Relaxed structures: Cmc21 Bi2GeO5(100) on Fd-3m C(100)

2 cells of Bi2GeO5(100) on 9 of C(100), with [011] along [011]; the film is strained by −0.3% and −2.6% in the plane and +1.6% along its normal. The learned potential PET-MAD placed the film on the substrate, for up to three pairs of terminations. DFT then relaxed up to 6 Å on each side of the interface, with the rest of the substrate held and the rest of the film rigid, and the same atoms of each slab alone.

The strained slab of Cmc21 Bi2GeO5(100) alone (24 Bi, 12 Ge and 60 O atoms), relaxed in r2SCAN+rVV10:
96
Lattice="7.5494 0 0 0 7.5494 0 0 0 38.4" pbc="T T F"
O 6.321 5.678 7.616
O 4.386 3.417 7.674
Bi 3.071 5.368 7.737
O 1.613 6.925 8.088
O 1.749 3.904 8.374
Bi 2.769 2.075 8.6
Bi 7.231 7.284 8.656
Bi 6.027 4.046 8.833
O 4.373 5.368 9.663
O 1.03 1.499 9.994
O 3.844 2.611 10.324
O 7.278 5.915 10.293
O 5.022 0.099 11.135
Ge 4.144 6.099 11.258
O 2.42 6.522 11.268
O 6.357 2.614 11.396
Ge 4.774 1.806 11.527
Ge 0.57 2.296 11.452
O 1.348 3.884 11.513
Ge 0.934 5.597 11.507
O 4.574 5.314 12.738
O 0.858 1.575 13.004
O 4.204 2.032 13.142
O 0.376 5.912 13.12
Bi 6.605 0.141 14.09
Bi 2.662 0.317 14.096
Bi 2.83 3.916 14.09
Bi 6.436 4.092 14.096
O 0.816 0.125 15.363
O 4.518 0.194 15.441
O 6.476 2.014 15.44
O 2.632 2.084 15.367
O 4.591 3.899 15.363
O 0.744 3.969 15.441
O 2.701 5.788 15.44
O 6.407 5.859 15.367
Bi 4.712 2.029 16.712
Bi 0.768 2.202 16.713
Bi 0.938 5.804 16.712
Bi 4.543 5.977 16.713
O 5.919 0.208 17.845
O 6.497 3.432 17.839
O 2.144 3.983 17.845
O 2.723 7.207 17.839
Ge 2.411 0.371 19.385
O 0.66 0.779 19.387
O 3.283 1.934 19.389
Ge 2.874 3.681 19.386
Ge 6.186 4.145 19.385
O 4.435 4.554 19.387
O 7.057 5.709 19.389
Ge 6.649 7.456 19.386
O 5.921 0.21 20.927
O 6.499 3.423 20.927
O 2.146 3.985 20.927
O 2.724 7.198 20.927
Bi 4.717 2.029 22.051
Bi 0.774 2.204 22.058
Bi 0.943 5.803 22.051
Bi 4.549 5.979 22.058
O 4.52 0.197 23.328
O 6.478 2.012 23.324
O 0.745 3.971 23.328
O 2.704 5.787 23.324
O 0.814 0.126 23.401
O 2.631 2.082 23.403
O 4.589 3.901 23.401
O 6.406 5.856 23.403
Bi 6.6 0.142 24.674
Bi 2.656 0.315 24.674
Bi 2.825 3.916 24.674
Bi 6.43 4.089 24.674
O 0.787 1.767 25.681
O 4.265 2.053 25.683
O 4.562 5.542 25.681
O 0.49 5.828 25.683
Ge 4.707 1.793 27.345
Ge 0.52 2.208 27.343
Ge 0.933 5.568 27.345
Ge 4.294 5.982 27.343
O 4.994 0.042 27.643
O 6.316 2.496 27.642
O 1.22 3.817 27.643
O 2.542 6.27 27.642
O 0.981 0.975 28.461
O 3.477 2.259 28.464
O 4.755 4.749 28.461
O 7.252 6.033 28.464
Bi 6.778 0.069 29.974
Bi 2.566 0.504 29.969
Bi 3.003 3.844 29.974
Bi 6.34 4.278 29.969
O 1.945 2.263 30.833
O 4.764 3.224 30.839
O 5.72 6.038 30.833
O 0.989 6.998 30.839
